Relaxed structures: R-3m NaInSe2(10-14) on F-43m GaSb(110)

3 cells of NaInSe2(10-14) on 4 of GaSb(110), with [20-2-1] along [1-10]; the film is strained by +4.2% and +2.4% in the plane and −1.6% along its normal. The learned potential PET-MAD placed the film on the substrate, for up to three pairs of terminations. DFT then relaxed up to 6 Å on each side of the interface, with the rest of the substrate held and the rest of the film rigid, and the same atoms of each slab alone.

The interface (44 Ga, 24 In, 24 Na, 44 Sb and 48 Se atoms), relaxed in r2SCAN+rVV10:
184
Lattice="8.6404 0 0 0 12.2194 0 0 0 57.6" pbc="T T F"
Sb 2.155 1.736 6.525
Sb 6.475 1.736 6.525
Sb 2.155 7.846 6.525
Sb 6.475 7.846 6.525
Ga 4.313 0.458 7.305
Ga 8.633 0.458 7.305
Ga 4.313 6.568 7.305
Ga 8.633 6.568 7.305
Ga 2.165 3.026 8.862
Ga 6.485 3.026 8.862
Ga 2.165 9.136 8.862
Ga 6.485 9.136 8.862
Sb 0.003 4.568 8.99
Sb 4.323 4.568 8.99
Sb 0.003 10.677 8.99
Sb 4.323 10.677 8.99
Ga 0.003 0.015 11.133
Ga 4.323 0.015 11.133
Sb 2.163 1.552 11.097
Sb 6.483 1.552 11.097
Ga 0.003 6.124 11.133
Ga 4.323 6.124 11.133
Sb 2.163 7.662 11.097
Sb 6.483 7.662 11.097
Ga 2.16 3.055 13.279
Ga 6.48 3.055 13.279
Sb 0 4.582 13.279
Sb 4.32 4.582 13.279
Ga 2.16 9.165 13.279
Ga 6.48 9.165 13.279
Sb 0 10.692 13.279
Sb 4.32 10.692 13.279
Ga 0 0 15.439
Ga 4.32 0 15.439
Sb 2.16 1.527 15.439
Sb 6.48 1.527 15.439
Ga 0 6.11 15.439
Ga 4.32 6.11 15.439
Sb 2.16 7.637 15.439
Sb 6.48 7.637 15.439
Ga 2.16 3.055 17.599
Ga 6.48 3.055 17.599
Sb 0 4.582 17.599
Sb 4.32 4.582 17.599
Ga 2.16 9.165 17.599
Ga 6.48 9.165 17.599
Sb 0 10.692 17.599
Sb 4.32 10.692 17.599
Ga 0 0 19.759
Ga 4.32 0 19.759
Sb 2.16 1.527 19.759
Sb 6.48 1.527 19.759
Ga 0 6.11 19.759
Ga 4.32 6.11 19.759
Sb 2.16 7.637 19.759
Sb 6.48 7.637 19.759
Ga 2.16 3.055 21.919
Ga 6.48 3.055 21.919
Sb 0 4.582 21.919
Sb 4.32 4.582 21.919
Ga 2.16 9.165 21.919
Ga 6.48 9.165 21.919
Sb 0 10.692 21.919
Sb 4.32 10.692 21.919
Sb 6.474 1.395 23.973
Sb 2.164 1.454 24.033
Ga 0.007 6.178 24.049
Ga 4.317 6.163 24.058
Sb 2.166 7.706 24.124
Sb 6.478 7.679 24.072
Ga 0.011 12.136 24.147
Ga 4.306 12.122 24.157
Ga 6.489 2.958 26.017
Ga 2.16 3.158 26.019
Sb 4.387 4.524 26.116
Sb 8.579 4.521 26.083
Ga 6.473 9.09 26.307
Ga 2.166 9.185 26.367
Sb 4.346 10.694 26.444
Sb 8.616 10.675 26.416
Sb 2.171 1.679 28.161
Ga 8.53 5.989 28.243
Ga 4.399 6.019 28.269
Sb 2.128 7.354 28.277
Ga 4.423 0.344 28.406
Ga 8.566 0.33 28.353
Sb 6.503 1.902 28.369
Sb 6.488 7.641 28.492
In 2.08 3.004 30.64
Se 0.137 4.884 30.603
Se 4.134 4.85 30.603
Na 6.508 10.491 30.842
Se 0.225 0.188 30.939
Se 4.291 0.214 30.882
Na 6.469 2.979 31.122
In 2.219 6.946 31.123
Na 6.428 6.827 31.318
Se 4.113 8.808 31.302
Se 0.213 8.767 31.399
In 2.289 10.722 31.399
Se 1.985 2.67 33.378
Na 4.533 0.551 33.799
Na 4.423 4.687 33.797
Se 2.109 6.573 33.849
In 0.101 0.549 33.89
Se 6.891 2.636 33.961
In 0.194 4.677 33.996
In 0.172 8.77 33.994
Na 4.473 8.78 34.039
Se 2.115 10.932 34.035
Se 6.867 6.617 34.067
Se 6.829 10.795 34.073
Se 0.161 0.573 36.682
Se 0.161 4.646 36.682
Se 0.161 8.719 36.682
Na 2.529 2.629 36.771
In 6.851 2.633 36.77
Na 2.529 6.702 36.771
In 6.851 6.706 36.77
Na 2.529 10.775 36.771
In 6.851 10.779 36.77
Se 4.898 0.614 36.86
Se 4.898 4.687 36.86
Se 4.898 8.76 36.86
Se 6.809 2.61 39.503
Se 6.809 6.683 39.503
Se 6.809 10.756 39.503
Na 0.537 0.592 39.593
In 4.859 0.596 39.591
Na 0.537 4.665 39.593
In 4.859 4.669 39.591
Na 0.537 8.739 39.593
In 4.859 8.742 39.591
Se 2.906 2.65 39.681
Se 2.906 6.723 39.681
Se 2.906 10.796 39.681
Se 4.817 0.573 42.324
Se 4.817 4.646 42.324
Se 4.817 8.719 42.324
In 2.866 2.633 42.412
Na 7.185 2.629 42.414
In 2.866 6.706 42.412
Na 7.185 6.702 42.414
In 2.866 10.779 42.412
Na 7.185 10.775 42.414
Se 0.913 0.614 42.502
Se 0.913 4.687 42.502
Se 0.913 8.76 42.502
Se 2.825 2.61 45.145
Se 2.825 6.683 45.145
Se 2.825 10.756 45.145
In 0.874 0.596 45.233
Na 5.193 0.592 45.235
In 0.874 4.669 45.233
Na 5.193 4.665 45.235
In 0.874 8.742 45.233
Na 5.193 8.739 45.235
Se 7.562 2.65 45.324
Se 7.562 6.723 45.324
Se 7.562 10.796 45.324
Se 0.829 0.602 47.983
Se 5.577 0.608 48.002
Se 0.829 4.675 47.983
Se 5.577 4.681 48.002
Se 0.829 8.748 47.983
Se 5.577 8.754 48.002
Na 3.205 2.644 48.121
In 7.539 2.642 48.072
Na 3.205 6.717 48.121
In 7.539 6.715 48.072
Na 3.205 10.79 48.121
In 7.539 10.789 48.072
In 5.376 0.612 50.627
In 5.376 4.685 50.627
In 5.376 8.758 50.627
Se 7.361 2.641 50.805
Se 7.361 6.714 50.805
Se 7.361 10.787 50.805
Na 1.201 0.612 50.903
Na 1.201 4.685 50.903
Na 1.201 8.758 50.903
Se 3.626 2.649 51.088
Se 3.626 6.722 51.088
Se 3.626 10.795 51.088

The strained slab of R-3m NaInSe2(10-14) alone (24 In, 24 Na and 48 Se atoms), relaxed in r2SCAN+rVV10:
96
Lattice="8.6404 0 0 0 12.2194 0 0 0 33.6" pbc="T T F"
Se 4.047 0.546 6.712
Se 4.047 4.62 6.712
Se 4.047 8.693 6.712
Na 6.492 2.592 6.874
Na 6.492 6.665 6.874
Na 6.492 10.739 6.874
Se 0.328 0.573 6.986
Se 0.328 4.646 6.986
Se 0.328 8.719 6.986
In 2.304 2.589 7.174
In 2.304 6.662 7.174
In 2.304 10.736 7.174
In 0.154 0.567 9.729
Na 4.488 0.562 9.68
In 0.154 4.64 9.729
Na 4.488 4.635 9.68
In 0.154 8.713 9.729
Na 4.488 8.708 9.68
Se 2.122 2.599 9.795
Se 6.865 2.606 9.802
Se 2.122 6.672 9.795
Se 6.865 6.679 9.802
Se 2.122 10.746 9.795
Se 6.865 10.752 9.802
Se 0.136 0.558 12.481
Se 0.136 4.631 12.481
Se 0.136 8.704 12.481
Na 2.504 2.614 12.571
In 6.826 2.617 12.569
Na 2.504 6.687 12.571
In 6.826 6.69 12.569
Na 2.504 10.76 12.571
In 6.826 10.763 12.569
Se 4.873 0.598 12.659
Se 4.873 4.671 12.659
Se 4.873 8.745 12.659
Se 6.785 2.594 15.302
Se 6.785 6.667 15.302
Se 6.785 10.741 15.302
Na 0.512 0.577 15.392
In 4.834 0.581 15.39
Na 0.512 4.65 15.392
In 4.834 4.654 15.39
Na 0.512 8.723 15.392
In 4.834 8.727 15.39
Se 2.881 2.635 15.48
Se 2.881 6.708 15.48
Se 2.881 10.781 15.48
Se 4.793 0.558 18.123
Se 4.793 4.631 18.123
Se 4.793 8.704 18.123
In 2.842 2.617 18.211
Na 7.161 2.614 18.213
In 2.842 6.69 18.211
Na 7.161 6.687 18.213
In 2.842 10.763 18.211
Na 7.161 10.76 18.213
Se 0.889 0.598 18.302
Se 0.889 4.671 18.302
Se 0.889 8.745 18.302
Se 2.8 2.594 20.945
Se 2.8 6.667 20.945
Se 2.8 10.741 20.945
In 0.85 0.581 21.032
Na 5.169 0.577 21.034
In 0.85 4.654 21.032
Na 5.169 4.65 21.034
In 0.85 8.727 21.032
Na 5.169 8.723 21.034
Se 7.537 2.635 21.123
Se 7.537 6.708 21.123
Se 7.537 10.781 21.123
Se 0.805 0.586 23.782
Se 5.552 0.593 23.801
Se 0.805 4.66 23.782
Se 5.552 4.666 23.801
Se 0.805 8.733 23.782
Se 5.552 8.739 23.801
Na 3.181 2.628 23.92
In 7.514 2.627 23.871
Na 3.181 6.702 23.92
In 7.514 6.7 23.871
Na 3.181 10.775 23.92
In 7.514 10.773 23.871
In 5.351 0.596 26.426
In 5.351 4.669 26.426
In 5.351 8.742 26.426
Se 7.336 2.626 26.604
Se 7.336 6.699 26.604
Se 7.336 10.772 26.604
Na 1.176 0.597 26.702
Na 1.176 4.67 26.702
Na 1.176 8.743 26.702
Se 3.602 2.634 26.887
Se 3.602 6.707 26.887
Se 3.602 10.78 26.887
